Relaxed point defects in PbBiAsO5 (P-1)

Each is one defect in a periodic cell, named by the atoms that it adds and removes. Nearby atoms may have rearranged, and its site needn't be the most stable one. Unless it was free, the lattice is the bulk crystal's, which may come from another functional.

O in place of one Pb atom (As8Bi8O41Pb7, charge -4), loosely relaxed in r2SCAN:
64
Lattice="7.3548 -6.9696 -0.0037 8.3864 2.4663 -6.2145 8.1282 4.4925 6.2185" pbc="T T T"
O 15.013 -2.014 -5.133
O 10.301 0.126 -4.385
As 15.1 -0.728 -4.036
O 13.617 0.126 -4.003
As 9.049 -0.957 -3.893
O 12.355 -3.396 -3.765
O 18.297 -2.727 -3.674
O 9.596 -2.256 -2.847
O 15.474 -1.287 -2.469
O 8.67 -0.092 -2.264
Pb 6.326 0.127 -2.271
O 12.698 2.589 -2.173
As 11.232 3.457 -2.206
As 12.625 -3.692 -2.107
Pb 11.901 0.208 -2.053
Pb 17.862 0.01 -2.007
O 16.037 2.217 -1.933
O 10.051 2.296 -1.878
O 6.752 2.525 -1.818
O 11.321 -4.732 -1.728
O 6.718 -2.254 -1.333
O 12.583 -2.22 -1.254
O 18.572 -2.268 -1.04
Bi 8.845 -1.525 -0.552
O 1.707 0.029 -0.428
Bi 14.744 -1.564 -0.316
O 13.534 0.152 -0.319
Bi 2.853 -1.726 -0.21
O 19.543 0.121 -0.226
Bi 13.402 5.343 -0.243
O 7.482 0.114 0.011
O 16.255 -0.002 0.099
O 22.203 0.008 0.07
Bi 8.978 1.809 0.113
O 10.252 0.105 0.151
Bi 10.286 -5.247 0.28
Bi 21.096 1.755 0.334
Bi 15.236 1.905 0.259
O 4.122 -0.026 0.512
O 17.311 2.348 0.91
O 12.508 -4.489 1.032
O 11.123 2.44 1.144
O 7.962 -2.134 1.753
O 13.826 -2.131 1.817
O 15.55 3.915 1.829
O 12.459 4.811 1.831
Pb 5.981 0.149 1.929
Pb 11.957 0.135 1.891
Pb 17.982 0.225 2.042
O 11.126 -2.29 2.103
As 12.547 -3.21 2.157
O 17.105 -2.435 2.343
O 14.557 1.13 2.333
As 11.223 3.716 2.28
O 8.408 1.589 2.39
O 12.821 -3.895 3.686
O 10.318 0.045 3.816
O 11.694 3.025 3.76
As 8.855 0.886 3.865
As 14.787 0.796 3.979
O 16.172 -0.143 4.229
Pb 15.449 -2.511 4.27
O 13.409 -0.111 4.401
O 8.898 2.137 5.017

O in place of one Pb atom (As8Bi8O41Pb7, charge +1, atomic moments summing to 2.6 μB), loosely relaxed in r2SCAN:
64
Lattice="7.3548 -6.9696 -0.0037 8.3864 2.4663 -6.2145 8.1282 4.4925 6.2185" pbc="T T T"
O 14.705 -4.629 -5.458
O 14.67 -1.985 -5.169
O 10.172 0.245 -4.467
O 8.088 2.302 -4.484
As 14.892 -0.76 -3.999
O 12.178 -3.284 -3.888
As 8.99 -0.848 -3.942
O 7.386 -0.284 -3.858
O 13.444 0.135 -3.917
O 11.775 3.3 -3.735
O 15.417 -1.373 -2.503
O 9.551 -1.378 -2.412
As 12.503 -3.711 -2.275
Pb 17.846 0.081 -2.065
As 11.552 3.23 -2.06
Pb 11.815 -0.067 -1.997
O 6.505 2.27 -2.037
Pb 5.997 -0.007 -1.93
O 11.105 -4.592 -1.823
O 16.053 2.187 -1.8
O 10.254 2.216 -1.706
O 13.033 2.735 -1.387
O 6.649 -2.286 -1.286
O 12.658 -2.294 -1.344
O 18.732 -2.181 -1.3
O 1.819 0.163 -0.454
O 19.989 0.189 -0.4
Bi 13.372 5.141 -0.37
Bi 8.781 -1.754 -0.279
Bi 14.772 -1.732 -0.322
Bi 2.849 -1.635 -0.269
O 7.585 0.023 -0.313
O 13.558 -0.003 -0.261
O 4.483 0.042 0.013
O 10.188 -0.098 0.235
O 16.205 -0.099 0.19
Bi 9.07 1.711 0.235
Bi 14.977 1.676 0.228
Bi 10.531 -5.224 0.276
Bi 20.716 2.09 0.267
O 12.721 -4.53 1.004
O 17.107 2.274 1.243
O 11.104 2.296 1.255
O 12.341 4.806 1.675
O 7.772 -2.154 1.784
O 13.824 -2.11 1.859
Pb 11.952 -0.063 1.958
Pb 17.81 0.02 2.045
Pb 5.918 0.147 2.038
As 12.675 -3.325 2.215
O 11.134 -2.604 2.242
As 11.247 3.648 2.276
O 14.177 1.241 2.391
O 8.385 1.352 2.389
O 9.741 4.436 2.395
O 5.771 2.921 3.692
O 11.866 3.14 3.78
O 16.163 0.013 3.934
As 8.852 0.845 3.941
O 10.346 0.037 4.004
As 14.663 0.812 3.951
Pb 15.533 -2.438 4.165
O 13.475 -0.279 4.533
O 8.954 2.228 4.94

O in place of one Pb atom (As8Bi8O41Pb7, charge -1, atomic moments summing to 0.8 μB), loosely relaxed in r2SCAN:
64
Lattice="7.3548 -6.9696 -0.0037 8.3864 2.4663 -6.2145 8.1282 4.4925 6.2185" pbc="T T T"
O 15.053 -2.058 -5.104
O 14.101 -4.607 -4.843
O 10.369 0.283 -4.411
O 13.615 0.061 -4.053
As 15.095 -0.778 -3.992
As 9.172 -0.828 -3.947
O 7.589 -0.269 -3.931
O 18.1 -2.887 -3.719
O 12.184 -2.961 -3.592
O 9.681 -1.361 -2.405
O 15.456 -1.28 -2.408
O 12.707 2.567 -2.324
As 11.166 3.294 -2.298
As 12.587 -3.62 -2.063
Pb 17.864 0.01 -2.08
Pb 6.154 0.106 -2.107
Pb 11.943 0.008 -1.999
O 14.04 -4.458 -1.924
O 10.082 2.079 -1.839
O 16.042 2.107 -1.831
O 11.292 -4.692 -1.749
O 6.866 -2.297 -1.249
O 11.223 4.54 -1.087
O 12.624 -2.262 -1.019
O 1.794 0.003 -0.582
Bi 2.912 -1.748 -0.253
Bi 8.941 -1.716 -0.264
O 7.744 0.051 -0.329
Bi 13.23 5.07 -0.338
Bi 14.796 -1.685 -0.249
O 13.674 0.118 -0.224
O 19.723 0 -0.134
O 22.443 -0.13 0.034
O 10.333 -0.021 0.243
Bi 9.114 1.727 0.206
Bi 10.285 -5.289 0.257
O 16.304 -0.062 0.305
Bi 15.159 1.725 0.334
O 4.169 -0.05 0.457
Bi 21.108 1.743 0.473
O 12.483 -4.593 1.135
O 11.283 2.346 1.1
O 17.321 2.298 1.225
O 13.8 -2.175 1.827
O 12.479 4.767 1.832
O 7.982 -2.165 1.851
Pb 12.007 0.048 2.023
Pb 18.02 0.007 2.039
Pb 5.896 0.083 2.001
As 12.546 -3.274 2.204
O 11.094 -2.396 2.183
As 11.311 3.594 2.258
O 9.822 4.416 2.258
O 14.41 1.261 2.437
O 8.466 1.434 2.438
O 11.749 2.909 3.736
O 12.902 -3.885 3.753
O 10.316 -0.083 3.946
O 16.264 -0.11 4.018
As 8.855 0.784 3.954
As 14.822 0.793 4.02
Pb 15.598 -2.582 4.063
O 13.519 -0.172 4.534
O 8.913 2.075 5.057

O in place of one As atom (As7Bi8O41Pb8, charge +1, atomic moments summing to 1.8 μB), loosely relaxed in r2SCAN:
64
Lattice="7.3548 -6.9696 -0.0037 8.3864 2.4663 -6.2145 8.1282 4.4925 6.2185" pbc="T T T"
O 15.23 -2.625 -5.36
Pb 8.39 2.5 -4.602
O 10.757 0.087 -4.345
O 8.041 0.441 -4.147
O 10.489 3.497 -3.994
As 9.315 -0.712 -3.928
O 12.223 -3.14 -3.844
O 14.67 -0.995 -3.432
O 13.819 0.056 -3.292
O 14.5 -4.306 -2.621
As 12.923 -3.684 -2.396
O 15.512 -1.155 -2.359
O 12.598 2.432 -2.381
As 11.072 3.158 -2.407
O 9.43 -1.236 -2.341
Pb 17.796 0.131 -2.24
Pb 5.919 -0.176 -1.9
O 9.968 1.977 -1.859
O 11.955 -4.947 -1.761
Pb 11.805 -0.051 -1.79
O 15.79 2.33 -1.786
O 18.418 -2.354 -1.528
O 12.921 -2.383 -1.285
O 6.644 -2.475 -0.958
O 19.45 0.054 -0.476
Bi 13.144 5.169 -0.407
Bi 2.848 -1.864 -0.333
O 7.572 0.026 -0.157
Bi 14.833 -1.65 -0.147
O 1.576 -0.135 -0.108
O 13.554 0.059 0.004
Bi 8.798 -1.734 0.084
O 4.333 -0.201 0.057
Bi 10.546 -5.404 0.153
Bi 9.008 1.704 0.231
Bi 21.255 1.657 0.245
O 22.04 -0.335 0.257
O 10.256 -0.035 0.316
O 16.227 0.085 0.289
Bi 14.987 1.787 0.377
O 11.137 2.373 1.163
O 5.079 2.194 1.307
O 17.109 2.47 1.252
O 12.28 4.903 1.728
O 13.733 -2.249 1.76
Pb 17.944 0.137 1.917
Pb 11.96 0.105 2.046
O 16.961 -2.457 2.117
O 8.214 -1.513 2.129
Pb 6.204 -0.194 2.134
As 12.535 -3.36 2.246
O 11.043 -2.538 2.202
As 11.119 3.746 2.183
O 8.244 1.522 2.442
O 14.393 1.584 2.587
O 11.562 3.257 3.747
O 13.07 -3.797 3.787
O 16.349 0.023 3.938
As 8.692 0.875 3.95
O 10.146 -0.002 3.964
As 14.861 0.825 4.045
Pb 15.419 -2.51 4.086
O 13.675 -0.396 4.306
O 8.839 2.181 5.028

O in place of one As atom (As7Bi8O41Pb8, charge +3), loosely relaxed in r2SCAN:
64
Lattice="7.3548 -6.9696 -0.0037 8.3864 2.4663 -6.2145 8.1282 4.4925 6.2185" pbc="T T T"
O 15.153 -2.14 -4.804
O 10.073 0.361 -4.579
Pb 8.375 2.335 -4.142
O 11.988 -3.107 -3.891
As 9.092 -0.857 -3.931
O 14.993 -1.294 -3.782
O 7.565 -0.119 -3.813
O 10.771 3.774 -3.787
O 12.834 0.233 -3.393
O 15.719 -1.555 -2.726
As 12.513 -3.599 -2.358
O 9.805 -1.254 -2.412
O 14.077 -4.242 -2.306
O 13.083 2.947 -2.292
As 11.41 3.324 -2.3
Pb 17.942 -0.088 -2.087
Pb 5.948 0.083 -2.01
O 15.727 2.323 -1.982
O 11.401 -4.769 -1.83
O 10.537 1.929 -1.813
Pb 11.674 -0.099 -1.717
O 6.76 -2.249 -1.361
O 12.518 -2.216 -1.311
O 18.64 -2.379 -1.183
O 7.836 0.237 -0.572
O 19.585 0.036 -0.436
Bi 2.887 -1.822 -0.268
Bi 14.615 -1.683 -0.278
O 1.894 0.025 -0.328
O 13.41 0.091 -0.253
Bi 13.478 5.237 -0.266
Bi 8.589 -1.657 -0.138
O 10.437 -0.067 0.086
O 16.108 -0.074 0.121
Bi 20.91 1.66 0.204
Bi 9.184 1.779 0.207
Bi 15.019 1.741 0.267
Bi 10.648 -5.336 0.354
O 22.146 -0.043 0.424
O 4.453 -0.208 0.536
O 11.306 2.272 1.202
O 17.075 2.24 1.319
O 5.357 2.172 1.404
O 13.817 -2.176 1.718
O 7.455 -1.507 1.709
O 12.489 4.785 1.814
Pb 17.876 -0.108 1.998
Pb 12.001 0.022 2.088
As 12.724 -3.377 2.329
Pb 5.722 -0.554 2.304
O 14.262 1.251 2.345
O 8.477 1.39 2.267
As 11.342 3.604 2.276
O 9.825 4.375 2.278
O 11.182 -2.648 2.354
As 8.726 0.78 3.821
O 11.821 3.01 3.794
O 13.305 -3.663 3.891
O 10.102 -0.239 3.92
O 16.322 0.064 3.903
As 14.812 0.823 3.901
Pb 15.651 -2.486 4.19
O 13.64 -0.283 4.44
O 8.954 2.083 4.905

O in place of one As atom (As7Bi8O41Pb8, charge -1), loosely relaxed in r2SCAN:
64
Lattice="7.3548 -6.9696 -0.0037 8.3864 2.4663 -6.2145 8.1282 4.4925 6.2185" pbc="T T T"
O 14.793 -2.198 -4.78
O 10.354 0.275 -4.424
Pb 8.377 2.481 -4.162
O 14.867 -0.971 -4.065
O 13.66 -0.328 -4.072
As 9.114 -0.813 -3.967
O 7.653 0.062 -3.985
O 12.084 -3.107 -3.759
O 10.922 3.876 -3.733
O 15.356 -1.407 -2.475
O 9.536 -1.381 -2.439
Pb 17.606 -0.025 -2.437
O 14.116 -4.489 -2.298
As 12.61 -3.703 -2.262
O 12.761 2.362 -2.161
As 11.317 3.24 -2.205
Pb 6.011 -0.08 -1.987
Pb 11.827 -0.066 -1.942
O 10.057 2.118 -1.851
O 11.465 -4.887 -1.821
O 15.978 2.185 -1.79
O 6.711 -2.376 -1.066
O 12.641 -2.405 -1.149
O 11.309 4.526 -1.095
Bi 2.883 -1.737 -0.299
Bi 14.755 -1.669 -0.323
O 1.721 0.039 -0.316
O 7.689 0.077 -0.29
Bi 13.352 5.317 -0.274
O 13.524 0.054 -0.204
O 19.506 0.068 -0.18
Bi 8.891 -1.72 -0.04
O 4.358 -0.134 0.216
O 10.337 0 0.186
Bi 9.081 1.741 0.212
Bi 10.57 -5.321 0.272
O 16.137 -0.028 0.299
O 22.178 0.054 0.31
Bi 14.989 1.745 0.298
Bi 20.872 1.737 0.278
O 5.321 2.302 1.154
O 11.193 2.329 1.178
O 17.121 2.358 1.17
O 13.888 -2.19 1.761
O 12.467 4.778 1.815
Pb 17.885 0.018 1.926
O 11.159 -2.471 2.015
O 8.255 -1.527 1.953
Pb 6.257 -0.207 2.024
Pb 11.948 0.033 2.02
As 12.64 -3.3 2.16
As 11.255 3.662 2.243
O 9.769 4.479 2.262
O 8.326 1.454 2.437
O 14.358 1.497 2.51
O 12.969 -3.76 3.757
O 11.703 3.039 3.756
O 10.274 -0.001 3.924
O 16.234 -0.031 3.977
As 8.805 0.837 3.953
As 14.78 0.841 4.027
Pb 15.482 -2.457 4.204
O 13.549 -0.279 4.422
O 8.868 2.153 5.031

O in place of one As atom (As7Bi8O41Pb8, charge -3), loosely relaxed in r2SCAN:
64
Lattice="7.3548 -6.9696 -0.0037 8.3864 2.4663 -6.2145 8.1282 4.4925 6.2185" pbc="T T T"
O 14.911 -2.231 -4.599
O 10.144 0.294 -4.386
O 12.827 0.428 -4.422
O 7.468 -0.052 -4.151
As 8.946 -0.877 -4.051
Pb 8.469 2.501 -4.144
O 12.107 -3.028 -3.743
O 11.094 3.767 -3.715
O 14.658 -1.339 -3.469
O 15.636 -1.651 -2.474
O 9.328 -1.473 -2.528
Pb 17.585 0.007 -2.504
Pb 11.954 -0.074 -2.355
As 12.604 -3.692 -2.259
O 6.703 2.409 -2.321
As 11.38 3.232 -2.126
Pb 5.976 -0.114 -2.037
O 12.819 2.349 -1.976
O 11.359 -4.783 -1.861
O 16.049 2.104 -1.849
O 10.086 2.157 -1.79
O 6.678 -2.399 -1.108
O 12.724 -2.417 -1.148
O 11.356 4.582 -1.094
O 13.697 -0.016 -0.484
Bi 14.836 -1.78 -0.272
O 7.665 0.041 -0.339
Bi 13.412 5.34 -0.236
Bi 8.859 -1.744 -0.087
O 1.772 0.046 -0.097
O 19.636 0.127 -0.07
Bi 3.111 -1.739 0.029
O 4.461 0.04 0.019
O 16.219 -0.095 0.243
Bi 15.008 1.656 0.169
Bi 10.571 -5.243 0.262
O 22.323 0.043 0.273
Bi 9.029 1.696 0.263
O 10.231 -0.033 0.362
Bi 21.091 1.788 0.364
O 17.141 2.321 1.054
O 5.324 2.398 1.13
O 11.177 2.363 1.155
O 13.858 -2.105 1.825
O 12.445 4.81 1.814
O 8.103 -1.737 1.879
Pb 17.939 0.031 1.883
Pb 6.053 -0.417 1.97
Pb 11.907 0.052 2.011
O 11.158 -2.435 2.066
As 12.651 -3.257 2.197
As 11.269 3.653 2.27
O 9.792 4.491 2.313
O 14.476 1.397 2.45
O 8.369 1.554 2.47
O 12.975 -3.776 3.775
O 10.279 0.01 3.828
O 11.744 3.013 3.755
As 14.816 0.793 4.003
As 8.812 0.86 3.955
O 16.275 -0.066 4.074
Pb 15.615 -2.555 4.341
O 13.559 -0.29 4.404
O 8.814 2.085 5.113

O in place of one As atom (As7Bi8O41Pb8, charge -5), loosely relaxed in r2SCAN:
64
Lattice="7.3548 -6.9696 -0.0037 8.3864 2.4663 -6.2145 8.1282 4.4925 6.2185" pbc="T T T"
Bi 13.275 -2.598 -5.883
O 12.83 -0.402 -4.983
O 10.145 0.486 -4.373
As 9.075 -0.769 -3.928
O 7.501 -0.156 -3.859
Pb 15.698 -3.646 -3.828
O 13.502 0.065 -3.765
O 10.93 3.887 -3.659
O 12.962 -3.417 -3.642
O 9.629 -1.419 -2.476
Pb 17.451 -0.211 -2.427
O 15.745 -1.818 -2.266
O 12.79 2.417 -2.079
As 11.315 3.241 -2.11
As 12.83 -3.773 -1.992
Pb 6.026 -0.105 -2.007
Pb 11.994 -0.061 -1.999
O 16.006 2.093 -1.902
O 11.444 -4.743 -1.777
O 10.105 2.076 -1.783
O 6.859 2.32 -1.554
O 6.807 -2.315 -1.306
O 12.763 -2.333 -1.092
O 11.257 4.513 -1.011
O 13.807 0.087 -0.446
Bi 14.995 -1.71 -0.266
O 1.689 0.041 -0.283
O 7.696 -0.039 -0.33
Bi 13.424 5.322 -0.252
Bi 2.841 -1.795 -0.134
Bi 8.878 -1.813 -0.021
O 22.326 -0.119 0
O 19.521 -0.034 -0.028
O 16.336 0.04 0.244
Bi 9.007 1.648 0.208
Bi 15.092 1.762 0.22
Bi 10.475 -5.336 0.266
O 4.25 -0.151 0.315
O 10.238 -0.087 0.354
O 6.894 -4.661 0.758
O 11.196 2.299 1.15
O 5.228 2.378 1.068
O 17.221 2.463 1.12
Pb 18.108 0.065 1.782
O 13.665 -2.093 1.877
O 8.081 -1.734 1.906
O 12.651 4.621 1.873
O 10.982 -2.518 1.988
O 17.266 -2.338 1.982
Pb 6.139 -0.362 2.022
Pb 11.873 0.001 2.08
As 12.501 -3.289 2.152
As 11.279 3.658 2.187
O 14.384 1.362 2.349
O 8.348 1.521 2.442
O 12.757 -3.908 3.707
O 11.508 3.054 3.75
O 16.241 -0.091 3.923
O 10.294 0.111 3.919
As 8.778 0.847 3.936
As 14.834 0.817 3.9
O 13.486 -0.136 4.344
Pb 15.436 -2.536 4.422
O 8.647 2.06 5.111

O in place of one As atom (As7Bi8O41Pb8, charge +2, atomic moments summing to 0.9 μB), loosely relaxed in r2SCAN:
64
Lattice="7.3548 -6.9696 -0.0037 8.3864 2.4663 -6.2145 8.1282 4.4925 6.2185" pbc="T T T"
O 15.033 -2.219 -4.884
O 10.044 0.385 -4.579
Pb 8.357 2.422 -4.12
O 11.991 -3.121 -3.89
As 9.073 -0.838 -3.932
O 14.814 -1.388 -3.795
O 7.537 -0.131 -3.811
O 10.82 3.736 -3.767
O 12.733 0.336 -3.465
O 15.578 -1.719 -2.742
As 12.488 -3.614 -2.353
O 9.812 -1.242 -2.424
O 14.026 -4.316 -2.288
As 11.446 3.307 -2.269
O 13.126 2.951 -2.243
Pb 17.952 -0.068 -2.109
Pb 5.953 0.082 -2.006
O 15.797 2.328 -1.952
O 11.354 -4.761 -1.821
O 10.575 1.908 -1.775
Pb 11.687 -0.115 -1.735
O 6.748 -2.263 -1.336
O 12.509 -2.225 -1.316
O 18.629 -2.405 -1.156
O 7.842 0.247 -0.589
O 19.615 0.042 -0.424
Bi 14.658 -1.688 -0.33
O 1.908 0.05 -0.313
O 13.438 0.086 -0.331
Bi 13.484 5.259 -0.263
Bi 2.894 -1.808 -0.238
Bi 8.572 -1.638 -0.114
O 10.441 -0.086 0.093
O 16.083 -0.068 0.188
Bi 20.973 1.673 0.225
Bi 9.204 1.76 0.215
Bi 15.015 1.757 0.261
Bi 10.657 -5.321 0.373
O 22.187 -0.061 0.4
O 4.468 -0.196 0.513
O 11.31 2.257 1.229
O 17.071 2.262 1.305
O 5.395 2.124 1.426
O 13.845 -2.204 1.698
O 7.469 -1.448 1.726
O 12.503 4.768 1.826
Pb 17.869 -0.102 1.957
Pb 11.994 -0.017 2.094
As 12.761 -3.394 2.318
O 11.213 -2.684 2.31
Pb 5.727 -0.512 2.305
O 8.467 1.438 2.284
As 11.344 3.601 2.288
O 9.831 4.381 2.268
O 14.254 1.301 2.353
As 8.768 0.817 3.828
O 11.801 3.02 3.816
O 13.326 -3.667 3.889
O 10.168 -0.153 3.891
O 16.323 0.076 3.875
As 14.812 0.834 3.893
Pb 15.664 -2.482 4.2
O 13.644 -0.288 4.416
O 8.964 2.118 4.922

O in place of one As atom (As7Bi8O41Pb8, charge -2, atomic moments summing to 0.9 μB), loosely relaxed in r2SCAN:
64
Lattice="7.3548 -6.9696 -0.0037 8.3864 2.4663 -6.2145 8.1282 4.4925 6.2185" pbc="T T T"
O 15.056 -2.155 -4.73
O 10.137 0.306 -4.384
O 12.85 0.439 -4.364
Pb 8.507 2.363 -4.188
O 7.499 -0.054 -4.121
As 8.97 -0.9 -4.032
O 12.178 -3.05 -3.787
O 11.066 3.749 -3.739
O 14.756 -1.471 -3.572
O 15.666 -1.716 -2.599
O 9.378 -1.486 -2.513
Pb 17.681 0.095 -2.469
As 12.623 -3.696 -2.279
Pb 11.906 -0.035 -2.299
O 6.729 2.418 -2.294
As 11.355 3.242 -2.143
Pb 5.973 -0.107 -2.021
O 12.808 2.391 -1.966
O 11.366 -4.771 -1.872
O 16.034 2.126 -1.823
O 10.072 2.152 -1.802
O 12.724 -2.385 -1.2
O 6.669 -2.418 -1.096
O 18.675 -2.363 -1.132
O 13.666 0.004 -0.45
O 7.651 0.041 -0.33
Bi 13.382 5.286 -0.262
Bi 14.78 -1.76 -0.198
O 19.606 0.103 -0.21
Bi 8.834 -1.741 -0.05
O 1.777 0.023 -0.073
O 4.469 0.052 0.036
Bi 3.16 -1.741 0.062
Bi 14.999 1.674 0.201
Bi 10.557 -5.244 0.257
O 16.173 -0.103 0.317
O 22.265 0.012 0.302
Bi 9.009 1.695 0.26
Bi 20.991 1.706 0.254
O 10.216 -0.026 0.378
O 12.662 -4.538 1.118
O 17.145 2.308 1.067
O 11.163 2.391 1.141
O 13.863 -2.088 1.812
O 12.417 4.842 1.798
O 8.077 -1.753 1.913
Pb 6.043 -0.37 2.003
Pb 17.889 0.014 1.974
Pb 11.899 0.118 2.002
O 11.17 -2.399 2.119
As 12.651 -3.245 2.207
As 11.263 3.666 2.272
O 9.782 4.503 2.338
O 14.453 1.414 2.463
O 8.386 1.57 2.487
O 11.746 3.014 3.748
O 13.023 -3.761 3.771
O 10.255 -0.03 3.838
O 16.275 -0.062 4.043
As 14.807 0.788 4.003
As 8.805 0.867 3.971
Pb 15.635 -2.583 4.346
O 13.566 -0.326 4.381
O 8.853 2.086 5.13

O in place of one As atom (As7Bi8O41Pb8, charge -4, atomic moments summing to 0.9 μB), loosely relaxed in r2SCAN:
64
Lattice="7.3548 -6.9696 -0.0037 8.3864 2.4663 -6.2145 8.1282 4.4925 6.2185" pbc="T T T"
O 12.865 -0.42 -4.767
O 10.166 0.483 -4.418
As 9.085 -0.748 -3.941
O 7.509 -0.136 -3.871
Pb 15.709 -3.615 -3.792
O 12.941 -3.419 -3.651
O 13.56 0.055 -3.704
O 10.922 3.889 -3.66
O 9.633 -1.362 -2.464
Pb 17.441 -0.192 -2.422
O 15.706 -1.756 -2.269
O 12.814 2.401 -2.113
As 11.346 3.234 -2.129
As 12.818 -3.764 -2.002
Pb 6.029 -0.086 -2.021
O 16.007 2.122 -1.885
O 11.441 -4.747 -1.781
Pb 11.883 -0.076 -1.836
O 10.141 2.061 -1.785
O 6.853 2.348 -1.548
O 6.777 -2.312 -1.285
O 12.733 -2.325 -1.095
O 11.279 4.495 -1.012
O 1.709 0.043 -0.407
Bi 14.971 -1.706 -0.257
O 7.674 -0.025 -0.286
O 13.753 0.079 -0.348
Bi 13.423 5.287 -0.259
Bi 2.802 -1.765 -0.231
O 22.323 -0.113 -0.064
Bi 8.841 -1.815 -0.019
O 19.574 -0.023 -0.012
O 16.318 0.036 0.249
Bi 9.033 1.661 0.192
Bi 15.079 1.762 0.244
Bi 10.489 -5.343 0.251
O 4.251 -0.164 0.312
O 10.272 -0.095 0.274
Bi 21.412 1.801 0.296
O 6.88 -4.665 0.78
O 5.226 2.347 1.08
O 17.212 2.454 1.139
O 11.185 2.28 1.162
Pb 18.107 0.07 1.784
O 13.657 -2.125 1.892
O 8.071 -1.7 1.919
O 12.62 4.624 1.873
O 10.972 -2.541 1.982
O 17.237 -2.379 2.041
Pb 6.209 -0.211 1.992
Pb 11.908 -0.029 2.072
As 12.484 -3.315 2.161
As 11.272 3.64 2.198
O 14.349 1.39 2.366
O 8.328 1.475 2.419
O 12.752 -3.942 3.709
O 11.552 3.014 3.747
O 16.238 -0.066 3.907
O 10.309 0.086 3.897
As 8.803 0.832 3.919
As 14.822 0.83 3.902
Pb 15.431 -2.504 4.3
O 13.502 -0.172 4.33
O 8.734 2.093 5.055

Bi in place of one O atom (As8Bi9O39Pb8, charge +1), relaxed in r2SCAN:
64
Lattice="7.3548 -6.9696 -0.0037 8.3864 2.4663 -6.2145 8.1282 4.4925 6.2185" pbc="T T T"
O 10.267 0.331 -4.312
As 15.109 -0.689 -3.953
Pb 8.313 2.188 -4.041
As 9.133 -0.887 -3.904
O 7.66 -0.007 -3.857
O 12.306 -3.014 -3.794
O 13.602 0.133 -3.781
O 10.863 3.824 -3.804
O 9.499 -1.571 -2.405
O 15.589 -1.249 -2.391
As 12.682 -3.68 -2.281
O 6.752 2.344 -2.259
As 11.123 3.268 -2.227
Pb 17.905 -0.033 -2.081
O 12.591 2.423 -2.08
Pb 5.893 -0.073 -1.956
Pb 12.013 -0.026 -2.002
O 11.462 -4.807 -1.882
O 9.833 2.19 -1.862
O 16.004 2.2 -1.789
O 12.788 -2.391 -1.183
O 18.455 -2.369 -1.167
O 6.639 -2.8 -0.898
Bi 14.893 -1.678 -0.261
O 7.586 0.095 -0.309
O 13.668 0.062 -0.289
O 1.786 0.17 -0.335
Bi 2.879 -1.65 -0.218
O 19.455 -0.049 -0.215
Bi 13.272 5.116 -0.242
Bi 8.869 -1.588 -0.123
Bi 7.608 -4.753 0.169
O 4.466 -0.104 0.237
Bi 20.949 1.524 0.198
Bi 15.049 1.746 0.237
Bi 10.757 -5.218 0.29
O 16.25 -0.005 0.316
O 10.16 0.063 0.346
Bi 8.941 1.806 0.262
O 22.028 -0.304 0.421
O 5.47 2.44 1.139
O 11.105 2.407 1.12
O 17.181 2.362 1.162
O 13.962 -2.114 1.88
O 7.792 -1.781 1.941
O 12.418 4.792 1.868
Pb 17.898 0.034 2.014
Pb 11.872 0.088 1.977
O 11.19 -2.424 2.053
As 12.69 -3.209 2.208
O 17.078 -2.434 2.235
Pb 6.001 0.046 2.18
As 11.189 3.669 2.252
O 8.366 1.582 2.536
O 14.328 1.73 2.52
O 12.952 -3.777 3.789
O 11.573 3.018 3.771
O 16.006 -0.152 3.855
O 10.293 -0.008 3.896
As 14.554 0.763 3.871
Pb 15.451 -2.72 4.009
As 8.842 0.851 4
O 13.255 -0.301 4.143
O 8.908 2.118 5.137

Bi in place of one O atom (As8Bi9O39Pb8, charge +3), loosely relaxed in r2SCAN:
64
Lattice="7.3548 -6.9696 -0.0037 8.3864 2.4663 -6.2145 8.1282 4.4925 6.2185" pbc="T T T"
O 10.243 0.388 -4.33
As 14.974 -0.932 -4.094
As 9.094 -0.807 -3.871
O 13.563 0.073 -3.926
O 12.23 -2.981 -3.754
O 7.662 0.118 -3.7
O 10.911 3.948 -3.676
Pb 8.461 2.339 -3.647
O 15.438 -1.435 -2.478
O 9.609 -1.426 -2.384
As 12.596 -3.62 -2.221
Pb 17.719 -0.114 -2.196
As 11.323 3.302 -2.164
O 14.07 -4.485 -2.124
Pb 11.986 -0.057 -2.055
O 12.76 2.422 -2.127
Pb 5.882 0.027 -1.895
O 16.094 2.057 -1.911
O 11.378 -4.736 -1.814
O 9.982 2.265 -1.786
O 6.749 -2.218 -1.275
O 12.672 -2.317 -1.134
O 11.376 4.591 -1.044
Bi 14.82 -1.698 -0.31
O 1.656 0.141 -0.286
O 13.602 0.052 -0.258
Bi 7.305 -5.395 -0.189
Bi 8.863 -1.669 -0.206
Bi 2.823 -1.645 -0.185
O 19.433 0.024 -0.187
O 7.642 0.087 -0.211
Bi 13.358 5.284 -0.233
Bi 15.003 1.725 0.143
O 16.226 -0.008 0.216
O 4.298 -0.041 0.345
O 22.093 0.358 0.292
Bi 9.049 1.74 0.32
Bi 20.466 1.794 0.256
Bi 10.663 -5.15 0.352
O 10.217 -0.024 0.37
O 11.243 2.297 1.129
O 5.339 2.36 1.133
O 17.079 2.382 1.266
O 7.826 -2.172 1.836
O 12.517 4.735 1.826
O 13.933 -2.242 1.876
Pb 11.923 0.023 1.934
O 17.133 -2.502 1.993
Pb 17.795 -0.018 1.996
O 11.134 -2.497 2.077
Pb 6.033 -0.109 2.075
As 12.616 -3.288 2.212
As 11.271 3.633 2.184
O 14.169 1.494 2.339
O 8.569 1.666 2.663
Pb 8.157 3.886 3.612
O 12.989 -3.881 3.767
As 14.696 1.003 3.843
O 11.475 3.099 3.776
O 16.129 0.054 3.87
O 10.395 -0.05 4.079
As 8.922 0.776 4.11
O 13.662 -0.148 4.638
O 8.819 2.007 5.277
